Relaxed surfaces of InGe6Se8 (R-3)

Miller indices refer to the conventional cell with roughly a = 9.4 Å, c = 15.6 Å. A slab's termination, or an adsorbate's site, needn't be the most stable one. Unless it was free, the lattice is the bulk crystal's, which may come from another functional.

A (0001) slab (12 Ge, 2 In and 16 Se atoms), relaxed in RPBE:
30
Lattice="9.2455 0 0 -4.6227 8.0068 0 0 0 22.4282" pbc="T T F"
Se 0.834 2.185 5.851
Se -3.148 6.192 5.851
Se 2.314 7.637 5.851
Se 4.623 2.669 6.422
Ge -1.112 3.427 7.061
Ge 2.211 5.33 7.061
Ge -1.099 7.257 7.061
In 0 0 7.408
Ge 5.722 0.75 7.754
Ge 2.411 2.677 7.754
Ge 5.735 4.58 7.754
Se 0 5.338 8.392
Se 2.31 0.37 8.965
Se 7.77 1.815 8.965
Se 3.788 5.821 8.965
Se 1.476 3.522 13.463
Se -2.31 4.968 13.463
Se 0.834 7.524 13.463
Se 0 0 14.036
Ge 3.51 0.758 14.674
Ge 6.834 2.661 14.674
Ge 3.524 4.588 14.674
In 0 5.338 15.021
Ge 7.034 0.008 15.367
Ge 1.112 1.911 15.367
Ge 5.722 6.088 15.367
Se 4.623 2.669 16.006
Se -0.834 3.153 16.578
Se 2.309 5.708 16.578
Se -1.475 7.153 16.578

A (0001) slab with O added as an adsorbate (12 Ge, 2 In, 1 O and 16 Se atoms), relaxed in RPBE with the first 15 atoms held:
31
Lattice="9.2455 0 0 -4.6227 8.0068 0 0 0 22.4282" pbc="T T F"
Se 0.834 2.185 4.601
Se -3.148 6.192 4.601
Se 2.314 7.637 4.601
Se 4.623 2.669 5.172
Ge -1.112 3.427 5.811
Ge 2.211 5.33 5.811
Ge -1.099 7.257 5.811
In 0 0 6.158
Ge 5.722 0.75 6.504
Ge 2.411 2.677 6.504
Ge 5.735 4.58 6.504
Se 0 5.338 7.142
Se 2.31 0.37 7.715
Se 7.77 1.815 7.715
Se 3.788 5.821 7.715
Se 1.652 3.467 12.072
Se -2.21 5.104 12.14
Se 1.012 7.507 12.117
Se -4.52 8.003 12.727
Ge 6.857 2.728 13.154
Ge 3.653 4.677 13.313
In 0.133 5.453 13.598
Ge 0.81 2.055 13.827
Ge 3.587 0.905 14.028
Ge 2.459 8.003 14.084
Ge -3.363 6.093 14.153
Se 4.929 2.945 14.79
O 2.117 1.659 14.948
Se -0.805 3.17 15.151
Se 2.412 5.684 15.233
Se -1.244 6.903 15.499

A (0001) slab (12 Ge, 2 In and 16 Se atoms), relaxed in RPBE with the first 15 atoms held:
30
Lattice="9.2455 0 0 -4.6227 8.0068 0 0 0 22.4282" pbc="T T F"
Se 0.834 2.185 4.601
Se -3.148 6.192 4.601
Se 2.314 7.637 4.601
Se 4.623 2.669 5.172
Ge -1.112 3.427 5.811
Ge 2.211 5.33 5.811
Ge -1.099 7.257 5.811
In 0 0 6.158
Ge 5.722 0.75 6.504
Ge 2.411 2.677 6.504
Ge 5.735 4.58 6.504
Se 0 5.338 7.142
Se 2.31 0.37 7.715
Se 7.77 1.815 7.715
Se 3.788 5.821 7.715
Se 1.579 3.572 12.061
Se -2.211 5.04 12.284
Se 0.793 7.634 12.31
Se 4.644 7.924 12.758
Ge 6.939 2.665 13.333
Ge 3.621 4.632 13.326
Ge 3.619 0.801 13.746
Ge 1.172 1.891 13.813
In 0.086 5.349 13.77
Ge 7.101 0.028 14.221
Ge -3.451 6.07 14.235
Se 4.775 2.775 14.797
Se -0.618 3.066 15.245
Se 2.375 5.66 15.275
Se -1.406 7.124 15.496

A (0001) slab with CO added as an adsorbate (1 C, 12 Ge, 2 In, 1 O and 16 Se atoms), relaxed in RPBE with the first 15 atoms held:
32
Lattice="9.2455 0 0 -4.6227 8.0068 0 0 0 22.4282" pbc="T T F"
Se 0.834 2.185 4.601
Se -3.148 6.192 4.601
Se 2.314 7.637 4.601
Se 4.623 2.669 5.172
Ge -1.112 3.427 5.811
Ge 2.211 5.33 5.811
Ge -1.099 7.257 5.811
In 0 0 6.158
Ge 5.722 0.75 6.504
Ge 2.411 2.677 6.504
Ge 5.735 4.58 6.504
Se 0 5.338 7.142
Se 2.31 0.37 7.715
Se 7.77 1.815 7.715
Se 3.788 5.821 7.715
Se -2.276 4.933 12.099
Se 1.63 3.571 12.348
Se 0.889 7.473 12.314
Se -0.03 0.101 12.803
Ge 3.504 0.733 13.364
Ge 6.866 2.631 13.353
Ge 3.553 4.541 13.769
In 0.016 5.328 13.812
Ge -3.525 6.121 13.859
Ge 7.026 0.029 14.264
Ge 1.144 1.918 14.28
Se 4.683 2.556 14.826
Se -0.873 3.189 15.31
Se -1.6 7.079 15.285
Se 2.301 5.736 15.526
C 1.972 2.655 19.05
O 2.076 3.586 19.701

A (0001) slab with H added as an adsorbate (12 Ge, 1 H, 2 In and 16 Se atoms), relaxed in RPBE with the first 15 atoms held:
31
Lattice="9.2455 0 0 -4.6227 8.0068 0 0 0 22.4282" pbc="T T F"
Se 0.834 2.185 4.601
Se -3.148 6.192 4.601
Se 2.314 7.637 4.601
Se 4.623 2.669 5.172
Ge -1.112 3.427 5.811
Ge 2.211 5.33 5.811
Ge -1.099 7.257 5.811
In 0 0 6.158
Ge 5.722 0.75 6.504
Ge 2.411 2.677 6.504
Ge 5.735 4.58 6.504
Se 0 5.338 7.142
Se 2.31 0.37 7.715
Se 7.77 1.815 7.715
Se 3.788 5.821 7.715
Se 1.439 3.364 12.149
Se -2.299 4.988 12.188
Se 1.058 7.367 12.205
H 7.154 1.761 12.402
Se 4.675 7.881 12.991
Ge 3.606 0.546 13.125
Ge 3.523 4.529 13.143
Ge 6.817 2.912 13.38
In 0.128 5.25 13.731
Ge 1.224 1.828 14.162
Ge -3.428 6.021 14.321
Se 4.67 2.547 14.445
Ge 2.437 7.805 14.362
Se -0.878 3.035 15.213
Se -1.288 7.13 15.23
Se 2.433 5.413 15.277

A (0001) slab with H added as an adsorbate (12 Ge, 1 H, 2 In and 16 Se atoms), relaxed in RPBE with the first 15 atoms held:
31
Lattice="9.2455 0 0 -4.6227 8.0068 0 0 0 22.4282" pbc="T T F"
Se 0.834 2.185 4.601
Se -3.148 6.192 4.601
Se 2.314 7.637 4.601
Se 4.623 2.669 5.172
Ge -1.112 3.427 5.811
Ge 2.211 5.33 5.811
Ge -1.099 7.257 5.811
In 0 0 6.158
Ge 5.722 0.75 6.504
Ge 2.411 2.677 6.504
Ge 5.735 4.58 6.504
Se 0 5.338 7.142
Se 2.31 0.37 7.715
Se 7.77 1.815 7.715
Se 3.788 5.821 7.715
H -1.728 6.623 11.515
Se -2.147 5.276 11.993
Se 0.966 7.572 12.299
Se 1.514 3.501 12.44
Se 0.127 0.043 12.95
Ge 3.588 0.809 13.525
Ge 3.674 4.54 13.531
Ge 6.836 2.502 13.889
In 0.102 5.355 13.854
Ge 2.542 7.981 14.139
Ge -3.361 6.079 14.154
Ge 1.205 1.941 14.406
Se 4.578 2.632 15.086
Se 2.495 5.855 15.425
Se -1.335 7.149 15.387
Se -0.744 3.274 15.577

A (0001) slab (12 Ge, 2 In and 16 Se atoms), relaxed in RPBE with the first 15 atoms held:
30
Lattice="9.2455 0 0 -4.6227 8.0068 0 0 0 22.4282" pbc="T T F"
Se 0.834 2.185 4.601
Se -3.148 6.192 4.601
Se 2.314 7.637 4.601
Se 4.623 2.669 5.172
Ge -1.112 3.427 5.811
Ge 2.211 5.33 5.811
Ge -1.099 7.257 5.811
In 0 0 6.158
Ge 5.722 0.75 6.504
Ge 2.411 2.677 6.504
Ge 5.735 4.58 6.504
Se 0 5.338 7.142
Se 2.31 0.37 7.715
Se 7.77 1.815 7.715
Se 3.788 5.821 7.715
Se 1.488 3.481 12.159
Se -2.278 4.921 12.221
Se 0.84 7.491 12.173
Se -4.575 7.935 12.751
Ge 3.552 4.552 13.333
Ge 3.543 0.714 13.446
Ge 6.864 2.621 13.432
In 0.033 5.291 13.749
Ge 1.146 1.862 14.044
Ge 2.45 7.962 14.047
Ge 5.76 6.03 14.155
Se 4.646 2.648 14.736
Se -0.778 3.091 15.316
Se 2.347 5.666 15.267
Se -1.421 7.104 15.333

A (0001) slab with CO2H added as an adsorbate (1 C, 12 Ge, 1 H, 2 In, 2 O and 16 Se atoms), relaxed in RPBE with the first 15 atoms held:
34
Lattice="9.2455 0 0 -4.6227 8.0068 0 0 0 22.4282" pbc="T T F"
Se 0.834 2.185 4.601
Se -3.148 6.192 4.601
Se 2.314 7.637 4.601
Se 4.623 2.669 5.172
Ge -1.112 3.427 5.811
Ge 2.211 5.33 5.811
Ge -1.099 7.257 5.811
In 0 0 6.158
Ge 5.722 0.75 6.504
Ge 2.411 2.677 6.504
Ge 5.735 4.58 6.504
Se 0 5.338 7.142
Se 2.31 0.37 7.715
Se 7.77 1.815 7.715
Se 3.788 5.821 7.715
Se 1.098 3.314 12.222
Se 1.011 7.486 12.18
Se -2.604 5.25 12.492
Ge 3.523 0.69 12.95
Ge 3.225 4.618 12.861
Ge 6.848 2.756 13.189
Se 9.178 0.051 13.346
In -0.065 5.355 13.697
Se 4.489 2.733 14.182
Ge 2.187 7.924 14.439
Ge 0.999 2.14 14.527
Ge -3.296 6.452 14.534
Se 2.276 5.473 15.128
Se -1.131 3.299 15.339
Se -1.241 7.48 15.255
H 5.327 4.059 16.236
C 5.201 5.964 16.45
O 5.185 4.724 16.948
O 4.948 6.953 17.093

A (0001) slab with N added as an adsorbate (12 Ge, 2 In, 1 N and 16 Se atoms), relaxed in RPBE with the first 15 atoms held:
31
Lattice="9.2455 0 0 -4.6227 8.0068 0 0 0 22.4282" pbc="T T F"
Se 0.834 2.185 4.601
Se -3.148 6.192 4.601
Se 2.314 7.637 4.601
Se 4.623 2.669 5.172
Ge -1.112 3.427 5.811
Ge 2.211 5.33 5.811
Ge -1.099 7.257 5.811
In 0 0 6.158
Ge 5.722 0.75 6.504
Ge 2.411 2.677 6.504
Ge 5.735 4.58 6.504
Se 0 5.338 7.142
Se 2.31 0.37 7.715
Se 7.77 1.815 7.715
Se 3.788 5.821 7.715
Se -2.246 5.007 12.024
Se 0.86 7.517 12.167
Se 1.812 3.653 12.334
Se 9.073 0.202 12.447
Ge 6.864 2.681 13.315
Ge 3.569 0.732 13.386
Ge 5.476 6.182 13.498
In 0.025 5.343 13.737
Ge 3.537 4.561 13.838
Ge 7.014 0.093 14.059
Ge 1.118 1.774 14.143
Se 4.704 2.612 14.819
N -3.205 6.756 15.15
Se -0.819 3.151 15.219
Se -1.406 7.075 15.349
Se 2.338 5.864 15.474

A (0001) slab with OH added as an adsorbate (12 Ge, 1 H, 2 In, 1 O and 16 Se atoms), relaxed in RPBE with the first 15 atoms held:
32
Lattice="9.2455 0 0 -4.6227 8.0068 0 0 0 22.4282" pbc="T T F"
Se 0.834 2.185 4.601
Se -3.148 6.192 4.601
Se 2.314 7.637 4.601
Se 4.623 2.669 5.172
Ge -1.112 3.427 5.811
Ge 2.211 5.33 5.811
Ge -1.099 7.257 5.811
In 0 0 6.158
Ge 5.722 0.75 6.504
Ge 2.411 2.677 6.504
Ge 5.735 4.58 6.504
Se 0 5.338 7.142
Se 2.31 0.37 7.715
Se 7.77 1.815 7.715
Se 3.788 5.821 7.715
Se 1.209 3.234 12.2
Se -2.468 5.16 12.203
Se 1.028 7.465 12.4
Ge 6.825 2.705 12.959
Ge 3.357 4.412 12.982
Ge 3.445 0.574 13.244
Se 4.576 7.895 13.268
In -0.117 5.233 13.646
Se 4.578 2.6 14.293
Ge 1.007 1.981 14.431
Ge 2.475 7.388 14.378
Ge 5.815 5.907 14.476
Se -1.131 3.162 15.194
Se 2.308 5.19 15.255
Se -1.362 7.129 15.324
O 6.62 0.329 15.824
H 6.967 1.249 15.792
